Relaxed surfaces of Ga2GeO5 (Pnnm)

Miller indices refer to the conventional cell with roughly a = 8.2 Å, b = 8.3 Å, c = 5.8 Å. A slab's termination, or an adsorbate's site, needn't be the most stable one. Unless it was free, the lattice is the bulk crystal's, which may come from another functional.

A (101) slab (24 Ga, 12 Ge and 60 O atoms), relaxed in r2SCAN:
96
Lattice="8.2855 0 0 0 10.0038 0 0 0 27.9101" pbc="T T F"
O 7.125 4.302 6.894
O 5.303 9.304 6.894
O 7.362 1.408 7.118
O 5.066 6.41 7.118
Ge 6.4 0.192 7.876
Ga 7.909 2.958 7.87
Ge 6.028 5.193 7.876
Ga 4.519 7.959 7.87
O 4.788 4.007 8.466
O 7.64 9.009 8.466
O 1.098 3.854 8.719
O 3.045 8.856 8.719
Ga 2.928 4.273 8.829
Ga 1.215 9.275 8.829
O 5.337 0.787 9.248
O 1.167 1.041 9.158
O 7.091 5.788 9.248
O 2.976 6.042 9.158
O 7.067 3.033 9.568
O 5.361 8.035 9.568
Ga 5.266 2.578 9.806
Ga 7.162 7.58 9.806
O 3.32 2.84 9.926
O 0.823 7.842 9.926
Ga 8.173 4.348 10.295
Ga 4.255 9.35 10.295
Ge 2.042 1.769 10.454
Ge 2.101 6.77 10.454
O 3.051 0.536 11.235
O 1.092 5.538 11.235
O 0.977 2.694 11.467
O 3.166 7.696 11.467
O 5.231 2.469 11.713
O 7.197 7.471 11.713
O 7.105 4.676 11.92
O 5.323 9.678 11.92
Ga 4.164 0.972 12.816
Ge 6.202 3.439 12.794
Ga 8.265 5.974 12.816
Ge 6.226 8.441 12.794
Ga 1.147 2.687 13.336
Ga 2.996 7.689 13.336
O 7.466 2.52 13.544
O 4.962 7.522 13.544
O 3.011 2.311 13.574
O 1.132 7.313 13.574
O 1.041 4.489 13.878
O 3.102 9.491 13.878
O 5.184 4.157 14.032
O 7.244 9.159 14.032
O 5.274 1.333 14.336
O 7.154 6.335 14.336
O 0.82 1.124 14.366
O 3.323 6.126 14.366
Ga 7.139 0.957 14.574
Ga 5.289 5.959 14.574
Ge 2.083 0.205 15.116
Ga 4.122 2.672 15.094
Ge 2.059 5.207 15.116
Ga 0.021 7.674 15.094
O 2.963 3.969 15.99
O 1.18 8.971 15.99
O 3.054 1.175 16.197
O 1.088 6.177 16.197
O 7.309 0.949 16.444
O 5.119 5.951 16.444
O 5.235 3.107 16.676
O 7.194 8.109 16.676
Ge 6.244 1.875 17.456
Ge 6.184 6.877 17.456
Ga 4.031 4.297 17.615
Ga 0.112 9.299 17.615
O 4.966 0.803 17.984
O 7.463 5.805 17.984
Ga 3.019 1.065 18.104
Ga 1.124 6.067 18.104
O 1.219 0.611 18.342
O 2.924 5.613 18.342
O 2.948 2.857 18.662
O 1.194 7.859 18.662
O 7.119 2.603 18.752
O 5.31 7.605 18.752
Ga 7.071 4.373 19.081
Ga 5.357 9.374 19.081
O 5.241 4.791 19.191
O 7.187 9.793 19.191
O 0.646 4.638 19.444
O 3.497 9.64 19.444
Ga 0.377 0.686 20.04
Ge 1.885 3.452 20.034
Ga 3.766 5.688 20.04
Ge 2.257 8.454 20.034
O 0.924 2.235 20.792
O 3.219 7.237 20.792
O 2.982 4.344 21.016
O 1.161 9.346 21.016

A (111) slab (24 Ga, 12 Ge and 60 O atoms), relaxed in r2SCAN:
96
Lattice="10.0038 0 0 3.4118 9.5467 0 0 0 26.2101" pbc="T T F"
O 9.412 8.28 7.335
Ga 4.083 8.619 7.441
O 5.585 7.704 7.499
O 12.38 8.203 7.473
O 3.739 3.148 7.668
O 10.948 3.409 7.662
O 1.114 0.666 8.129
Ga 2.282 2.202 8.145
Ga 5.657 0.338 8.198
O 3.847 0.357 8.388
Ga 9.21 6.818 8.357
O 5.877 4.97 8.499
O 8.772 5.011 8.643
O 6.049 2.129 8.718
Ge 4.95 3.566 8.831
Ge 6.478 8.409 8.848
Ge 9.925 3.687 9.008
Ge 11.651 8.388 9.05
O 7.654 7.189 9.33
O 7.108 0.117 9.352
O 10.8 6.883 9.415
O 9.204 2.139 9.533
Ga 7.118 5.354 9.817
O 2.12 2.047 10.009
Ga 0.755 0.764 10.083
Ga 7.441 1.941 10.117
O 12.882 8.826 10.222
O 5.546 8.71 10.312
O 10.801 4.289 10.409
O 4.309 3.722 10.516
O 7.075 3.662 10.735
Ga 2.496 3.556 11.061
Ga 10.731 6.086 11.173
O 6.065 5.982 11.296
O 8.916 5.922 11.504
O 2.421 5.401 11.694
O 7.566 1.003 11.774
O 0.362 0.918 11.957
Ga 5.726 4.213 11.98
Ga 5.744 7.75 11.96
O 11.145 7.633 12.206
Ga 12.464 9.03 12.156
O 3.969 7.623 12.594
O 5.321 2.494 12.845
O 2.481 2.789 12.782
O 6.096 9.471 12.931
Ge 6.51 1.232 13.148
Ge 8.145 6.014 13.051
Ge 3.262 6.082 13.062
Ge 1.627 1.3 13.159
O 7.088 7.39 13.279
O 7.291 4.525 13.428
O 4.451 4.82 13.365
O 9.214 9.238 13.616
O 12.042 9.228 14.004
Ga 10.723 7.831 14.054
Ga 4.046 3.102 14.23
Ga 7.44 9.111 14.25
O 9.41 6.396 14.254
O 12.21 6.311 14.436
O 7.351 1.914 14.516
O 0.857 1.393 14.706
O 3.707 1.333 14.914
Ga 9.045 1.228 15.037
Ga 7.276 3.758 15.149
O 2.697 3.652 15.475
O 5.463 3.593 15.694
O 8.975 3.025 15.801
O 7.638 8.151 15.898
O 10.306 8.035 15.988
Ga 2.331 5.373 16.093
Ga 9.017 6.551 16.127
O 7.652 5.268 16.201
Ga 2.654 1.96 16.393
O 10.572 5.175 16.677
O 8.976 0.431 16.795
O 2.118 0.125 16.88
O 2.664 7.197 16.858
Ge 9.85 3.627 17.202
Ge 11.536 8.473 17.16
Ge 4.822 3.748 17.379
Ge 6.706 8.452 17.362
O 3.723 5.185 17.493
O 1 2.303 17.567
O 3.895 2.344 17.711
O 5.925 6.957 17.822
Ga 0.562 0.496 17.853
Ga 4.115 6.976 18.012
Ga 7.49 5.112 18.065
O 8.658 6.648 18.081
O 8.828 3.906 18.548
O 6.033 4.166 18.543
O 10.808 8.658 18.737
O 7.599 9.157 18.711
Ga 9.101 8.242 18.769
O 3.771 8.58 18.875

A (011) slab (24 Ga, 12 Ge and 60 O atoms), relaxed in r2SCAN:
96
Lattice="8.1206 0 0 0 10.1381 0 0 0 27.3256" pbc="T T F"
O 7.384 3.959 6.797
O 4.797 9.028 6.797
O 5.962 1.491 6.954
O 6.219 6.56 6.954
O 4.571 4.123 7.198
O 7.61 9.192 7.198
Ge 6.071 4.937 7.505
Ge 6.11 10.006 7.505
Ga 0.746 4.379 7.623
Ga 3.315 9.448 7.623
Ga 4.631 2.409 7.786
Ga 7.55 7.478 7.786
O 3.407 0.996 8.261
O 1.998 3.364 8.346
O 0.653 6.065 8.261
O 2.063 8.434 8.346
O 6.376 4.987 9.317
O 5.805 10.056 9.317
O 4.833 2.592 9.647
O 7.348 7.661 9.647
Ga 4.079 0.931 10.114
Ge 2.067 3.404 10.093
Ga 8.102 6 10.114
Ge 1.993 8.473 10.093
O 0.586 4.205 10.647
Ga 5.202 4.209 10.556
O 3.475 9.274 10.647
Ga 6.978 9.278 10.556
O 2.241 1.774 10.705
O 3.293 4.455 10.728
O 1.819 6.843 10.705
O 0.767 9.524 10.728
O 7.277 0.764 11.647
O 4.904 5.833 11.647
Ga 1.041 0.962 11.922
Ga 3.019 6.031 11.922
O 4.627 0.979 11.98
O 6.254 3.443 11.95
O 7.554 6.048 11.98
O 5.927 8.512 11.95
Ge 6.125 1.772 12.481
Ga 8.097 4.24 12.512
Ge 6.056 6.841 12.481
Ga 4.084 9.309 12.512
O 0.562 2.472 12.985
O 3.499 7.541 12.985
O 2.187 0.011 13.093
O 1.873 5.08 13.093
O 6.247 1.729 14.233
O 5.934 6.798 14.233
O 7.559 4.338 14.34
O 4.622 9.407 14.34
Ga 0.024 2.569 14.814
Ge 1.996 5.037 14.845
Ga 4.037 7.638 14.814
Ge 2.065 10.106 14.845
O 0.567 0.762 15.346
O 3.494 5.831 15.346
Ga 5.101 0.778 15.404
O 1.867 3.367 15.376
Ga 7.08 5.847 15.404
O 2.193 8.436 15.376
O 3.216 0.976 15.679
O 0.844 6.045 15.679
O 4.827 2.355 16.598
O 5.879 5.035 16.621
O 7.353 7.424 16.598
O 6.301 10.104 16.621
O 7.535 2.604 16.678
O 4.646 7.673 16.678
Ga 2.918 2.601 16.77
Ga 1.142 7.67 16.77
Ga 0.019 0.81 17.212
Ge 6.053 3.405 17.233
Ga 4.042 5.879 17.212
Ge 6.128 8.474 17.233
O 3.287 4.218 17.679
O 0.773 9.287 17.679
O 1.745 1.823 18.008
O 2.316 6.892 18.008
O 6.123 3.445 18.98
O 6.058 8.514 18.98
O 7.467 0.745 19.065
O 4.714 5.814 19.065
Ga 3.49 4.401 19.54
Ga 0.571 9.47 19.54
Ga 7.375 2.431 19.702
Ga 4.806 7.5 19.702
Ge 2.05 1.873 19.821
Ge 2.01 6.942 19.821
O 3.549 2.686 20.128
O 0.511 7.755 20.128
O 1.901 0.25 20.371
O 2.159 5.319 20.371
O 0.737 2.851 20.529
O 3.324 7.92 20.529

A (211) slab (32 Ga, 16 Ge and 80 O atoms), relaxed in r2SCAN with the first 54 atoms held:
128
Lattice="10.1381 0 0 3.4048 12.5353 0 0 0 27.2978" pbc="T T F"
O 7.548 4.537 11.221
Ga 9.294 3.758 11.349
Ge 10.159 6.846 11.348
Ge 5.09 6.884 11.304
Ga 10.997 10.025 11.349
O 0.954 2.964 11.41
O 5.753 2.655 11.48
O 3.442 7.419 11.572
O 8.511 7.197 11.833
Ga 7.737 8.916 11.795
O 9.251 10.025 12.138
O 11.102 11.799 12.067
Ga 9.21 0.373 12.41
O 8.436 2.091 12.372
O 3.367 1.869 12.632
O 11.194 6.633 12.724
O 5.856 6.324 12.794
Ge 1.719 2.405 12.901
Ge 6.788 2.442 12.857
Ga 7.653 5.531 12.856
Ga 9.356 11.798 12.856
O 9.399 4.752 12.984
O 11.856 9.281 13.156
O 0.684 1.08 13.332
Ga 2.668 7.658 13.275
O 6.787 9.06 13.417
O 6.023 1.061 13.648
O 7.558 11.865 13.65
O 6.794 3.866 13.881
Ga 10.913 5.268 14.023
O 12.897 11.845 13.966
O 1.725 3.644 14.142
O 4.182 8.174 14.314
Ga 4.225 1.127 14.442
Ga 5.928 7.395 14.442
Ge 6.793 10.483 14.441
Ge 11.862 10.521 14.397
O 7.725 6.601 14.504
O 2.387 6.293 14.573
O 10.214 11.056 14.665
Ga 0.966 0.018 14.888
O 5.145 10.834 14.926
O 2.479 1.127 15.231
O 4.33 2.901 15.16
Ga 5.844 4.01 15.503
O 5.07 5.729 15.465
O 10.139 5.507 15.726
O 7.828 10.27 15.818
Ga 2.584 2.9 15.949
Ge 3.422 6.08 15.95
Ga 4.287 9.168 15.949
O 12.627 9.962 15.887
Ge 8.491 6.042 15.994
O 6.033 8.389 16.077
O 8.695 2.28 6.942
O 3.493 1.901 7.144
O 4.102 4.857 7.373
Ga 9.493 0.846 7.56
O 9.758 4.922 7.615
O 1.071 0.992 8.117
Ge 3.587 3.332 8.081
Ge 8.685 3.626 8.096
O 12.459 11.769 8.152
Ga 2.958 0.509 8.261
O 7.746 11.878 8.301
O 7.064 4.054 8.474
Ga 4.113 6.234 8.511
O 1.971 3.647 8.848
Ga 11.124 5.214 8.772
O 2.289 6.561 8.872
O 4.377 8.063 8.909
O 4.923 10.937 9.106
O 4.606 2.992 9.483
Ga 5.712 9.4 9.545
O 9.413 2.85 9.578
Ge 3.285 11.405 9.576
Ga 1.074 2.053 9.737
O 10.18 10.659 9.653
Ge 8.586 11.267 9.715
Ga 2.614 8.131 9.903
O 2.709 1.159 10.005
Ga 6.163 3.941 10.062
O 5.095 5.642 10.068
O 7.476 9.85 10.074
O 10.183 5.401 10.379
O 12.78 9.95 10.39
O 10.964 8.195 10.572
O 10.09 0.209 10.715
Ga 4.237 1.619 10.949
O 5.998 8.31 11.007
O 8.468 12.47 11.059
O 5.113 0.455 16.239
O 7.583 4.616 16.291
Ga 9.344 11.306 16.349
O 0.086 0.181 16.583
O 2.617 4.731 16.726
O 10.939 2.975 16.908
O 3.398 7.524 16.919
O 6.105 3.076 17.224
O 8.486 7.283 17.23
Ga 7.418 8.985 17.236
O 10.872 11.767 17.292
Ga 10.967 4.794 17.395
Ge 4.995 1.659 17.583
O 3.401 2.266 17.645
Ga 12.508 10.872 17.561
Ge 10.296 1.52 17.722
O 4.169 10.076 17.72
Ga 7.869 3.526 17.753
O 8.975 9.933 17.815
O 8.658 1.988 18.192
O 9.204 4.863 18.389
O 11.292 6.365 18.425
O 11.61 9.279 18.45
Ga 2.457 7.711 18.526
Ga 9.468 6.692 18.786
O 6.517 8.871 18.824
O 5.835 1.048 18.997
Ga 10.623 12.417 19.037
O 1.122 1.157 19.146
Ge 4.896 9.3 19.202
Ge 9.994 9.594 19.217
O 12.51 11.934 19.18
O 3.823 8.003 19.683
Ga 4.088 12.08 19.737
O 9.479 8.069 19.925
O 10.088 11.025 20.153
O 4.887 10.646 20.356

A (212) slab (40 Ga, 20 Ge and 100 O atoms), relaxed in r2SCAN with the first 66 atoms held:
160
Lattice="10.0038 0 0 3.4118 17.2363 0 0 0 26.7926" pbc="T T F"
Ga 5.76 6.343 11.088
Ga 7.423 14.945 11.145
O 7.253 9.73 11.35
O 7.505 3 11.529
O 9.252 11.634 11.474
O 10.933 13.975 11.575
O 10.344 3.035 11.746
Ge 3.214 8.339 11.673
Ge 8.216 8.322 11.668
O 12.082 11.636 11.766
Ga 7.452 11.588 12.03
O 4.251 13.597 12.036
Ga 10.734 15.911 11.981
O 2.503 4.963 12.091
Ga 10.762 10.326 12.228
O 6.103 15.812 12.23
Ga 9.014 1.691 12.285
O 5.342 4.819 12.257
O 4.43 7.198 12.256
O 7.08 13.441 12.283
O 7.269 7.054 12.422
Ga 2.32 0.429 12.483
Ga 12.454 13.342 12.532
O 8.933 15.656 12.477
O 7.694 0.381 12.747
Ge 1.556 3.695 12.845
Ge 6.558 3.678 12.84
O 9.432 8.982 12.766
O 12.255 15.278 12.938
O 0.52 0.383 13.039
O 2.267 9.016 12.984
O 2.519 2.287 13.163
Ga 4.012 5.674 13.425
Ga 5.76 14.309 13.368
O 3.841 0.46 13.63
O 5.841 2.364 13.754
O 7.505 10.966 13.809
O 7.521 4.704 13.855
Ge 8.216 16.288 13.947
O 8.67 2.365 14.046
O 10.344 11.001 14.026
Ge 13.218 16.305 13.952
Ga 4.04 2.317 14.31
O 10.843 4.326 14.316
Ga 7.322 6.64 14.26
O 12.507 12.929 14.371
Ga 7.35 1.055 14.508
O 2.692 6.542 14.51
O 5.342 12.784 14.537
O 4.43 15.164 14.536
O 3.669 4.17 14.562
Ga 9.014 9.657 14.565
O 7.269 15.02 14.702
Ga 9.042 4.072 14.812
O 5.521 6.386 14.757
Ga 2.32 8.395 14.763
O 7.694 8.347 15.027
O 9.432 16.948 15.046
Ge 6.558 11.643 15.12
Ge 11.56 11.66 15.125
O 8.843 6.008 15.217
O 10.523 8.348 15.318
O 12.271 16.982 15.263
O 2.519 10.252 15.443
Ga 2.349 5.038 15.647
Ga 4.012 13.64 15.705
O 10.697 4.52 6.9
O 3.624 4.245 7.097
O 5.735 6.225 7.452
Ga 2.06 3.578 7.671
O 8.586 6.436 7.692
O 9.474 17.108 7.794
Ga 0.814 0.217 7.87
O 12.551 16.92 7.964
O 1.06 1.985 8.092
Ge 4.825 4.934 8.137
Ge 9.813 5.316 8.15
O 5.741 16.632 8.179
Ga 5.692 1.649 8.254
O 5.959 3.559 8.43
O 3.933 1.716 8.602
Ga 7.058 6.738 8.614
O 11.051 6.329 8.98
O 7.351 1.796 9.085
Ga 9.242 15.904 9.097
O 9.246 3.95 9.237
O 10.906 12.266 9.202
Ge 8.314 0.377 9.33
Ge 3.172 0.367 9.39
O 3.752 12.309 9.438
O 1.993 3.841 9.539
Ga 7.454 3.676 9.729
O 4.244 5.596 9.723
O 6.137 7.915 9.825
Ga 0.653 2.594 9.922
Ga 10.734 7.951 9.882
O 8.878 14.23 9.874
O 6.053 14.255 9.897
O 7.02 5.472 10.026
Ga 2.317 11.308 9.958
O 10.802 16.343 10.135
O 7.818 16.568 10.112
O 8.977 7.751 10.232
Ga 2.464 5.47 10.257
O 11.23 9.684 10.342
O 9.474 1.096 10.442
Ga 5.711 9.68 10.378
Ge 9.995 12.948 10.485
Ge 4.981 13.042 10.461
O 2.178 1.022 10.67
O 3.92 9.562 10.657
O 5.965 11.537 10.732
O 2.125 7.243 10.888
O 7.647 12.739 15.905
O 4.182 1.724 16.123
O 3.807 8.445 16.061
O 5.852 10.42 16.136
Ge 4.791 6.941 16.331
Ge 9.781 7.034 16.308
O 6.89 1.65 16.35
Ga 4.061 10.303 16.415
O 8.546 10.299 16.451
Ga 7.308 14.513 16.535
O 10.799 12.232 16.561
O 1.954 3.414 16.68
O 8.974 3.64 16.658
Ga 7.455 8.674 16.835
O 12.755 14.511 16.767
Ga 5.707 0.153 16.87
O 3.719 5.728 16.896
O 10.898 5.753 16.919
Ga 9.042 12.031 16.91
O 3.635 12.068 16.968
O 5.528 14.387 17.07
Ga 12.322 16.307 17.063
O 7.78 16.142 17.254
Ge 3.189 2.379 17.403
O 6.02 7.673 17.355
Ge 8.05 2.369 17.462
O 8.87 7.716 17.591
O 10.53 16.032 17.556
O 9.013 0.951 17.707
Ga 10.534 4.079 17.696
O 8.724 13.654 17.812
O 2.427 1.031 18.191
Ga 2.714 13.245 18.179
O 3.813 16.424 18.363
Ga 0.668 1.097 18.539
O 4.031 3.351 18.614
Ge 9.963 14.667 18.643
O 5.3 0.761 18.701
Ge 4.947 15.048 18.656
O 7.225 3.063 18.828
Ga 5.546 2.529 18.923
O 10.302 2.875 18.999
O 11.19 13.546 19.101
Ga 7.712 16.405 19.121
O 4.037 13.757 19.34
O 6.148 15.738 19.696
O 9.079 15.462 19.892
